Relaxed point defects in CaSn2O4 (Imma)

Each is one defect in a periodic cell, named by the atoms that it adds and removes. Nearby atoms may have rearranged, and its site needn't be the most stable one. Unless it was free, the lattice is the bulk crystal's, which may come from another functional.

Sc in place of one Ca atom (Ca7O32ScSn16, charge +1), relaxed in r2SCAN:
56
Lattice="-6.2413 7.5491 0 -6.2413 -7.5491 0 -6.2413 0 9.1379" pbc="T T T"
Ca -6.24 -3.761 0.002
Sc -6.245 7.54 0
O -11.016 1.599 0.106
O -1.467 1.601 0.104
O -7.774 1.823 0.161
O -4.708 1.822 0.162
Sn -9.36 -1.813 1.22
Sn -3.116 -1.81 1.22
O -12.48 0.323 2.103
Sn -7.796 -5.803 2.231
O -6.24 -4.477 2.16
O -9.333 0.383 2.244
O -3.147 0.383 2.246
Sn -10.924 1.748 2.232
O -6.239 3.201 2.222
O -9.303 -4.416 2.282
O -6.24 0.437 2.323
Sn -7.807 1.845 2.269
Sn -4.671 1.844 2.269
O -9.416 3.134 2.282
Sn -12.482 -1.986 3.414
Sn -6.241 -1.785 3.399
O -7.793 -5.804 4.334
O -10.927 1.745 4.334
O -7.866 1.918 4.363
O -4.615 1.919 4.363
Ca -9.363 -7.542 4.568
Ca -9.271 -3.767 4.555
Ca -9.36 0.006 4.567
Ca -9.453 3.781 4.556
O -14.107 -1.9 4.758
O -10.857 -1.9 4.759
O -7.794 -1.731 4.793
O -10.929 5.818 4.793
Sn -12.48 1.793 5.727
Sn -6.24 1.995 5.707
O -9.307 -3.135 6.829
O -12.482 -0.445 6.81
O -9.417 4.414 6.828
O -12.482 -3.208 6.885
Sn -14.052 -1.847 6.852
Sn -10.913 -1.847 6.853
Sn -7.802 -1.751 6.895
O -15.576 -0.382 6.891
O -9.39 -0.381 6.89
Sn -10.924 5.797 6.894
O -6.241 -0.333 7.038
O -12.484 4.472 6.955
Sn -15.608 1.801 7.905
Sn -9.359 1.795 7.907
O -14.014 -1.842 8.959
O -10.948 -1.843 8.961
O -17.256 -1.617 9.023
O -7.708 -1.62 9.022
Ca -12.481 -0.009 9.135
Ca -12.482 3.743 9.109

Sc in place of one Ca atom (Ca7O32ScSn16, charge -1), relaxed in r2SCAN:
56
Lattice="-6.2413 7.5491 0 -6.2413 -7.5491 0 -6.2413 0 9.1379" pbc="T T T"
Ca -6.241 -3.764 0.001
O -11.005 1.602 0.123
O -1.476 1.602 0.123
O -7.787 1.835 0.173
O -4.695 1.834 0.172
Sn -9.354 -1.812 1.324
Sn -3.129 -1.814 1.326
O -12.482 0.313 2.105
Sn -7.796 -5.795 2.237
O -6.24 -4.455 2.162
Sn -10.926 1.753 2.237
O -6.24 3.215 2.224
O -9.305 -4.398 2.289
O -9.335 0.376 2.261
O -6.24 0.437 2.31
O -3.145 0.375 2.26
Sn -7.811 1.848 2.273
Sn -4.668 1.849 2.272
O -9.416 3.149 2.29
Sn -12.482 -1.985 3.306
Sn -6.241 -1.796 3.281
O -7.777 -5.797 4.332
O -10.946 1.752 4.332
O -7.85 1.914 4.361
O -4.631 1.914 4.36
Ca -9.362 -7.544 4.566
Ca -9.266 -3.767 4.555
Ca -9.359 0.005 4.566
Ca -9.456 3.78 4.556
O -14.091 -1.899 4.761
O -10.873 -1.899 4.761
O -7.775 -1.741 4.795
O -10.947 5.808 4.795
Sn -12.482 1.801 5.841
Sn -6.24 1.994 5.812
O -9.306 -3.149 6.822
Sn -14.051 -1.851 6.85
Sn -10.913 -1.851 6.849
O -12.482 -0.441 6.825
O -9.417 4.4 6.822
O -12.482 -3.223 6.889
Sn -7.794 -1.757 6.889
O -15.578 -0.377 6.873
O -9.386 -0.377 6.873
Sn -10.929 5.792 6.889
O -6.24 -0.319 7.029
O -12.482 4.446 6.955
Sn -15.597 1.8 7.806
Sn -9.368 1.801 7.806
O -14.029 -1.851 8.95
O -10.935 -1.851 8.95
O -17.245 -1.62 9.004
O -7.72 -1.619 9.004
Ca -12.482 -0.009 9.136
Ca -12.483 3.753 9.116
Sc -12.482 7.541 9.134

Sc in place of one Ca atom (Ca7O32ScSn16, charge +1), loosely relaxed in HSE06:
56
Lattice="-6.2413 7.5491 0 -6.2413 -7.5491 0 -6.2413 0 9.1379" pbc="T T T"
Ca -6.241 -3.758 0.003
O -11.011 1.595 0.11
O -1.469 1.59 0.112
O -7.781 1.816 0.168
O -4.697 1.813 0.167
Sn -9.366 -1.796 1.205
Sn -3.12 -1.802 1.209
O -12.483 0.337 2.091
Sn -7.799 -5.797 2.232
O -6.24 -4.482 2.154
O -3.145 0.39 2.249
Sn -10.922 1.75 2.229
O -6.24 3.19 2.21
O -9.305 -4.419 2.287
O -9.335 0.389 2.25
O -6.24 0.452 2.311
Sn -7.813 1.847 2.269
Sn -4.668 1.848 2.269
O -9.418 3.129 2.289
Sn -12.482 -1.961 3.424
Sn -6.241 -1.76 3.415
O -7.79 -5.803 4.329
O -10.932 1.747 4.327
O -7.852 1.91 4.357
O -4.628 1.91 4.357
Ca -9.363 -7.541 4.567
Ca -9.288 -3.768 4.556
Ca -9.36 0.008 4.567
Ca -9.434 3.781 4.556
O -14.095 -1.89 4.766
O -10.869 -1.891 4.766
O -7.792 -1.731 4.797
O -10.933 5.818 4.798
Sn -12.482 1.771 5.711
Sn -6.24 1.974 5.702
O -9.304 -3.124 6.824
O -12.482 -0.457 6.824
O -9.418 4.425 6.823
O -12.483 -3.201 6.898
Sn -10.915 -1.851 6.853
Sn -14.051 -1.849 6.855
Sn -7.793 -1.754 6.893
O -15.577 -0.391 6.886
O -9.386 -0.392 6.888
Sn -10.928 5.797 6.894
O -6.241 -0.342 7.043
O -12.481 4.472 6.959
Sn -15.606 1.78 7.921
Sn -9.353 1.786 7.917
O -14.023 -1.837 8.956
O -10.941 -1.836 8.955
O -17.252 -1.618 9.016
O -7.714 -1.613 9.017
Ca -12.484 -0.009 9.135
Ca -12.482 3.738 9.107
Sc -12.478 7.538 9.133

Sc in place of one Ca atom (Ca7O32ScSn16, atomic moments summing to 0.7 μB), loosely relaxed in HSE06:
56
Lattice="-6.2413 7.5491 0 -6.2413 -7.5491 0 -6.2413 0 9.1379" pbc="T T T"
O -11.027 1.11 0.185
O -1.48 1.182 0.202
O -7.771 1.413 0.22
O -4.699 1.406 0.214
Sc -6.248 7.2 0.216
Ca -6.236 -0.397 0.266
Sn -9.34 -2.2 1.117
Sn -3.154 -2.187 1.116
O -6.306 -4.501 1.869
O -9.323 -4.3 1.894
O -6.225 3.116 1.896
O -9.335 3.308 1.924
Sn -7.795 -5.767 2.248
Sn -10.913 1.798 2.29
Sn -7.787 1.898 2.265
Sn -4.664 1.895 2.255
O -12.604 0.187 2.368
O -6.207 0.477 2.588
O -9.238 0.568 2.62
O -3.144 0.618 2.61
Sn -12.493 -1.72 3.491
Sn -6.225 -1.521 3.498
O -7.796 -5.262 4.287
O -10.864 -5.133 4.283
Ca -9.3 -3.363 4.264
O -7.822 2.419 4.294
Ca -9.415 4.159 4.311
O -10.904 2.309 4.438
Ca -9.34 -7.124 4.836
O -14.09 -1.433 4.814
O -10.881 -1.413 4.814
Ca -9.361 0.422 4.838
O -7.785 -1.353 4.861
O -4.684 -1.324 4.873
Sn -6.224 2.241 5.595
Sn -12.512 2.231 5.709
O -12.489 -3.307 6.528
O -9.316 -3.095 6.509
O -12.475 4.341 6.607
O -9.405 4.477 6.552
Sn -14.046 -1.873 6.837
Sn -10.916 -1.891 6.827
Sn -7.807 -1.818 6.876
Sn -10.923 5.752 6.885
O -15.578 -0.408 7.139
O -9.386 -0.428 7.147
O -12.475 -0.652 7.176
O -6.258 -0.55 7.305
Sn -15.636 1.543 8.069
Sn -9.339 1.542 8.052
Ca -12.495 -4.173 8.826
O -10.935 -2.389 8.849
Ca -12.502 3.409 8.846
O -14.032 -2.336 8.873
O -13.961 5.399 8.953
O -11.02 5.416 8.962

Sc in place of one Ca atom (Ca7O32ScSn16, charge -1), loosely relaxed in HSE06:
56
Lattice="-6.2413 7.5491 0 -6.2413 -7.5491 0 -6.2413 0 9.1379" pbc="T T T"
Ca -6.24 -3.759 0.003
O -11.001 1.594 0.127
O -1.479 1.596 0.127
O -7.795 1.827 0.177
O -4.686 1.827 0.177
Sn -9.355 -1.799 1.318
Sn -3.127 -1.796 1.317
O -12.481 0.319 2.099
Sn -7.791 -5.793 2.236
O -6.24 -4.458 2.153
Sn -10.93 1.756 2.236
O -6.24 3.21 2.211
O -9.304 -4.409 2.294
O -9.336 0.386 2.265
O -3.145 0.387 2.265
O -6.241 0.45 2.299
Sn -7.81 1.856 2.273
Sn -4.672 1.855 2.273
O -9.418 3.142 2.294
Sn -12.482 -1.973 3.315
Sn -6.238 -1.769 3.296
O -7.775 -5.799 4.325
O -10.947 1.751 4.326
O -7.84 1.908 4.356
O -4.641 1.908 4.357
Ca -9.278 -3.766 4.555
Ca -9.361 0.004 4.566
Ca -3.121 0.004 4.566
Ca -9.444 3.783 4.556
O -14.079 -1.892 4.768
O -10.886 -1.893 4.769
O -7.772 -1.738 4.799
O -10.949 5.811 4.8
Sn -12.483 1.776 5.821
Sn -6.241 1.981 5.801
O -9.306 -3.144 6.817
O -12.482 -0.456 6.836
O -9.417 4.405 6.818
O -12.482 -3.216 6.901
Sn -14.054 -1.857 6.851
Sn -10.91 -1.857 6.851
Sn -7.797 -1.76 6.887
O -15.577 -0.383 6.869
O -9.387 -0.382 6.867
Sn -10.927 5.788 6.888
O -6.241 -0.33 7.038
O -12.483 4.453 6.963
Sn -15.597 1.786 7.815
Sn -9.366 1.784 7.816
O -14.038 -1.845 8.947
O -10.927 -1.845 8.947
O -17.241 -1.613 8.997
O -7.722 -1.612 8.996
Ca -12.482 -0.01 9.136
Ca -12.483 3.75 9.115
Sc -12.483 7.54 9.135

In in place of one Sn atom (Ca8InO32Sn15, charge -1), loosely relaxed in r2SCAN:
56
Lattice="-6.2413 7.5491 0 -6.2413 -7.5491 0 -6.2413 0 9.1379" pbc="T T T"
O -4.734 -5.133 0.163
O -7.775 -5.12 0.264
Ca -6.219 -3.317 0.332
O -7.752 2.411 0.251
O -4.722 2.425 0.265
Ca -6.245 4.262 0.344
Sn -9.345 -1.556 1.054
Sn -3.127 -1.539 1.056
O -9.273 0.38 1.941
O -3.139 0.458 1.947
O -12.557 0.622 1.926
O -6.232 0.655 1.91
Sn -7.8 -5.651 2.3
In -10.924 1.884 2.29
Sn -7.811 1.87 2.279
Sn -4.682 1.884 2.29
O -6.336 -4.163 2.635
O -6.229 3.308 2.63
O -9.376 -4.434 2.67
O -9.293 3.146 2.659
Sn -12.486 -2.242 3.522
Sn -6.266 -2.222 3.522
Ca -9.387 -0.463 4.245
Ca -9.365 7.055 4.234
O -7.832 1.338 4.316
O -4.645 1.345 4.315
O -14.098 1.357 4.329
O -10.877 1.35 4.417
O -10.885 -2.424 4.836
O -7.86 -2.414 4.845
O -10.892 5.125 4.842
O -7.846 5.131 4.836
Ca -9.353 -4.28 4.92
Ca -9.387 3.261 4.884
Sn -6.247 1.543 5.627
Sn -12.493 1.556 5.656
O -15.604 -0.659 6.486
O -9.37 -0.646 6.502
O -12.488 -0.473 6.526
O -6.245 -0.457 6.529
Sn -14.047 -1.899 6.859
Sn -10.926 -1.89 6.857
Sn -7.81 -1.882 6.86
Sn -10.926 5.66 6.859
O -9.366 -3.31 7.188
O -12.484 -3.132 7.213
O -9.367 4.226 7.19
O -12.491 4.432 7.231
Sn -15.599 2.21 8.065
Sn -9.362 2.224 8.092
Ca -12.469 -7.044 8.836
Ca -12.498 0.5 8.798
O -17.203 -1.354 8.876
O -13.99 -1.364 8.871
O -10.967 -1.355 8.878
O -7.766 -1.36 8.882

In in place of one Sn atom (Ca8InO32Sn15, charge +1), loosely relaxed in r2SCAN:
56
Lattice="-6.2413 7.5491 0 -6.2413 -7.5491 0 -6.2413 0 9.1379" pbc="T T T"
O -7.764 -5.284 0.218
O -4.714 -5.284 0.218
Ca -6.239 -3.442 0.189
O -7.757 2.258 0.235
O -4.72 2.253 0.235
Ca -6.236 4.055 0.238
Sn -9.384 -1.63 1.09
Sn -3.095 -1.629 1.086
O -9.386 0.462 2.05
O -6.241 0.613 2.042
O -12.48 0.658 2.034
O -3.094 0.461 2.052
Sn -7.811 -5.629 2.3
Sn -10.911 1.924 2.299
Sn -7.796 1.88 2.293
Sn -4.685 1.879 2.295
O -6.241 -4.198 2.526
O -9.387 -4.381 2.557
O -9.334 3.171 2.556
O -6.24 3.326 2.561
Sn -12.48 -2.125 3.427
Sn -6.243 -2.201 3.459
Ca -9.347 -0.349 4.325
Ca -9.375 7.2 4.327
O -7.9 -5.916 4.407
O -7.816 1.476 4.359
O -4.669 1.475 4.361
O -10.822 1.633 4.405
Ca -9.477 -4.128 4.807
O -7.857 -2.399 4.772
O -10.906 -2.175 4.8
Ca -9.246 3.422 4.806
O -10.865 5.151 4.771
O -7.813 5.374 4.799
In -12.481 1.722 5.618
Sn -6.244 1.476 5.696
O -15.699 -0.655 6.567
O -9.263 -0.654 6.566
O -6.24 -0.687 6.586
O -12.48 -0.176 6.664
Sn -7.799 -2.063 6.812
Sn -10.923 5.486 6.812
Sn -14.059 -1.779 6.853
Sn -10.902 -1.78 6.854
O -12.481 3.958 6.947
O -9.431 -3.36 7.116
O -12.481 -3.003 7.1
O -9.288 4.19 7.115
Sn -15.595 2.146 8.036
Sn -9.363 2.144 8.033
Ca -12.48 -7.274 8.893
O -7.715 -1.657 8.858
O -14.023 -1.456 8.905
O -10.939 -1.454 8.904
O -11.003 5.893 8.86
Ca -12.482 0.341 8.965

In in place of one Sn atom (Ca8InO32Sn15, atomic moments summing to 0.8 μB), loosely relaxed in r2SCAN:
56
Lattice="-6.2413 7.5491 0 -6.2413 -7.5491 0 -6.2413 0 9.1379" pbc="T T T"
Ca -6.239 0.02 0
Ca -6.239 3.781 0.017
O -7.763 -5.647 0.186
O -10.953 1.901 0.185
O -7.764 1.901 0.171
O -4.711 1.901 0.171
Sn -9.361 -1.872 1.179
Sn -3.12 -1.872 1.18
Sn -7.807 -5.656 2.306
O -9.368 -4.28 2.301
O -6.24 -4.275 2.289
O -12.482 0.519 2.27
O -9.354 0.511 2.286
O -6.239 0.527 2.253
O -3.124 0.509 2.286
Sn -10.915 1.892 2.306
Sn -7.799 1.892 2.28
Sn -4.678 1.892 2.281
O -9.352 3.268 2.301
O -6.239 3.264 2.273
Sn -6.241 -1.94 3.381
Sn -12.481 -1.848 3.381
O -7.896 -5.667 4.4
O -10.826 1.883 4.4
O -7.814 1.881 4.393
O -4.665 1.88 4.394
Ca -9.38 -3.79 4.578
Ca -9.343 0.005 4.564
Ca -3.135 0.002 4.564
Ca -9.34 3.757 4.579
O -14.074 -1.855 4.747
O -10.886 -1.854 4.745
O -7.834 -1.941 4.747
O -10.887 5.606 4.746
In -12.481 1.889 5.729
Sn -6.24 1.879 5.757
O -9.393 -3.263 6.85
Sn -7.801 -1.934 6.848
Sn -14.041 -1.838 6.849
Sn -10.921 -1.838 6.847
O -15.634 -0.513 6.835
O -9.328 -0.512 6.835
O -12.481 -0.408 6.839
Sn -10.919 5.615 6.848
O -12.48 -3.194 6.873
O -6.239 -0.574 6.859
O -12.481 4.188 6.853
O -9.327 4.285 6.85
Sn -15.597 1.897 7.951
Sn -9.36 1.898 7.952
O -7.76 -1.901 8.953
O -14.001 -1.846 8.953
O -10.961 -1.846 8.952
O -10.961 5.649 8.952
Ca -12.479 -3.76 9.133
Ca -6.24 0.012 9.12

K in place of one Ca atom (Ca7KO32Sn16, charge -1), relaxed in r2SCAN:
56
Lattice="-6.2413 7.5491 0 -6.2413 -7.5491 0 -6.2413 0 9.1379" pbc="T T T"
Ca -6.24 -3.693 0.032
O -7.779 1.883 0.164
O -4.701 1.883 0.166
O -7.83 -5.356 0.276
O -4.653 -5.356 0.276
Sn -9.413 -1.953 1.137
Sn -3.066 -1.957 1.136
O -6.242 0.551 2.22
Sn -7.807 -5.542 2.343
O -9.428 -4.193 2.312
O -9.393 0.608 2.333
O -3.087 0.61 2.332
Sn -7.794 1.905 2.275
Sn -4.69 1.904 2.276
Sn -10.912 2.006 2.342
O -6.241 3.282 2.254
O -9.294 3.358 2.313
O -6.239 -4.134 2.385
O -12.481 0.67 2.493
Sn -12.481 -1.743 3.332
Sn -6.243 -1.968 3.36
O -7.89 -5.527 4.445
O -7.8 1.83 4.398
O -4.682 1.829 4.399
O -10.832 2.022 4.444
Ca -9.497 -3.778 4.563
Ca -9.361 -0.004 4.56
Ca -3.12 -0.004 4.56
Ca -9.226 3.771 4.563
O -7.89 -2.029 4.679
O -14.041 -1.837 4.725
O -10.923 -1.837 4.728
O -10.834 5.52 4.679
Sn -6.241 1.738 5.793
Sn -12.48 1.961 5.762
O -6.241 -0.671 6.629
O -12.481 4.132 6.743
O -9.428 -3.361 6.815
Sn -7.808 -2.01 6.78
Sn -14.033 -1.906 6.847
O -15.635 -0.612 6.787
O -9.329 -0.614 6.788
O -9.294 4.189 6.815
Sn -10.915 5.54 6.78
O -12.483 -3.284 6.873
Sn -10.931 -1.907 6.851
O -12.481 -0.551 6.9
Sn -15.657 1.957 7.991
Sn -9.309 1.955 7.988
O -14.071 5.359 8.847
O -10.891 5.358 8.848
O -14.021 -1.88 8.958
O -10.943 -1.88 8.961
Ca -12.482 0.001 9.129
K -6.239 -0.001 9.131
Ca -12.483 3.697 9.095

K in place of one Ca atom (Ca7KO32Sn16, charge +1), loosely relaxed in r2SCAN:
56
Lattice="-6.2413 7.5491 0 -6.2413 -7.5491 0 -6.2413 0 9.1379" pbc="T T T"
O -4.64 1.845 0.02
O -7.842 1.853 0.017
K -6.241 7.207 0.249
Ca -6.246 -3.354 0.275
O -7.022 -5.493 0.486
O -5.462 -5.491 0.485
Sn -9.451 -1.945 1.145
Sn -3.032 -1.945 1.145
O -6.242 0.553 2.113
O -6.24 3.227 2.094
O -9.305 -4.26 2.169
O -9.468 0.609 2.233
O -3.013 0.607 2.237
Sn -7.82 1.888 2.176
Sn -4.662 1.885 2.177
O -9.42 3.291 2.166
Sn -7.745 -5.588 2.543
Sn -10.979 1.962 2.54
O -6.242 -4.139 2.716
O -12.482 0.574 2.833
Sn -6.243 -1.95 3.379
Sn -12.483 -1.725 3.373
O -7.828 1.854 4.284
O -4.652 1.853 4.285
Ca -9.505 -3.712 4.475
Ca -9.336 -0.039 4.506
Ca -3.144 -0.037 4.51
Ca -9.217 3.838 4.474
O -7.954 -5.544 4.613
O -10.766 2.005 4.608
O -7.891 -1.951 4.679
O -14.049 -1.832 4.748
O -10.915 -1.833 4.749
O -10.835 5.599 4.675
Sn -6.239 1.776 5.671
Sn -12.479 1.988 5.857
O -6.24 -0.619 6.724
O -12.482 4.177 6.665
O -9.315 4.19 6.748
O -9.409 -3.359 6.752
Sn -7.807 -1.961 6.772
O -15.615 -0.511 6.802
O -12.484 -0.534 6.839
O -9.352 -0.512 6.803
Sn -10.914 5.588 6.77
Sn -14.037 -1.898 6.851
Sn -10.933 -1.898 6.852
O -12.484 -3.253 7.038
Sn -15.69 1.914 7.876
Sn -9.284 1.894 7.87
O -14.112 5.286 8.815
O -10.852 5.287 8.813
O -14.079 -1.785 8.965
O -10.889 -1.788 8.965
Ca -12.485 0.051 9.037
Ca -12.48 3.656 8.98

One Sn vacancy (Ca12O48Sn23), relaxed in r2SCAN:
83
Lattice="9.362 3.7745 -4.5689 9.362 -3.7745 4.5689 12.4827 -15.0982 0" pbc="T T T"
Ca 15.458 -3.798 -4.495
Ca 9.378 3.674 -4.521
O 20.329 -9.607 -4.39
O 14.053 -1.777 -4.359
Sn 12.506 1.897 -3.385
O 15.521 -10.639 -2.353
O 21.841 -8.27 -2.366
O 9.345 -0.561 -2.379
O 18.625 -10.908 -2.345
Sn 20.27 -9.594 -2.311
Sn 23.431 -9.572 -2.28
Sn 17.164 -9.406 -2.277
O 9.408 -3.295 -2.292
O 15.562 -3.115 -2.304
Sn 10.923 -1.856 -2.277
O 12.438 -0.418 -2.261
O 15.603 -0.377 -2.252
O 21.854 -11.061 -2.192
Sn 14.058 -9.219 -2.244
O 18.807 -8.175 -2.201
O 15.702 -7.905 -2.21
O 12.5 -3.152 -2.177
Sn 14.01 -1.768 -2.235
Sn 15.579 -13.323 -1.19
Sn 15.636 -5.711 -1.188
Sn 9.34 -5.61 -1.173
O 20.325 -9.87 -0.247
O 23.337 -9.85 -0.214
O 17.197 -9.368 -0.169
O 10.953 -9.218 -0.185
O 13.998 -9.205 -0.165
O 4.748 -1.877 -0.184
O 7.791 -1.935 -0.198
O 17.178 -1.853 -0.185
Ca 18.87 -15.013 -0.062
O 10.927 -1.84 -0.149
O 13.975 -1.681 -0.137
Ca 24.789 -14.946 -0.02
Ca 12.483 -11.292 0.008
Ca 18.516 -11.32 -0.012
Sn 21.845 -11.295 0.006
Ca 25.174 -11.268 0.026
Ca 18.903 -7.642 0.035
Ca 12.466 -7.387 -0.037
Ca 18.689 -3.792 0.001
Ca 6.242 -3.744 0.006
Ca 12.519 -3.696 0.012
O 14.013 -13.37 0.199
O 17.175 -13.266 0.161
O 26.493 -13.219 0.184
O 20.352 -12.739 0.227
O 17.234 -5.808 0.15
O 7.736 -5.611 0.194
O 10.957 -5.558 0.202
O 14.029 -5.636 0.196
O 20.281 -5.649 0.162
O 23.364 -12.719 0.26
Sn 9.386 -9.264 1.204
Sn 15.594 -9.29 1.205
Sn 9.345 -1.868 1.182
Sn 15.573 -1.778 1.201
O 18.802 -14.441 2.175
O 21.835 -11.527 2.204
Sn 17.197 -5.719 2.248
O 15.707 -14.636 2.299
Sn 17.164 -13.182 2.291
Sn 20.259 -13.016 2.294
O 18.621 -11.727 2.284
O 15.605 -7.111 2.263
O 9.341 -7.014 2.257
O 12.477 -7.015 2.262
Sn 14.063 -5.663 2.297
Sn 7.782 -5.6 2.283
Sn 10.922 -5.632 2.29
O 15.645 -4.374 2.316
O 9.368 -4.248 2.319
O 12.504 -4.25 2.324
O 21.849 -14.318 2.381
O 15.526 -11.923 2.407
Sn 18.734 -17.071 3.378
Sn 12.499 -9.396 3.4
O 17.152 -13.096 4.422
O 10.888 -5.705 4.378
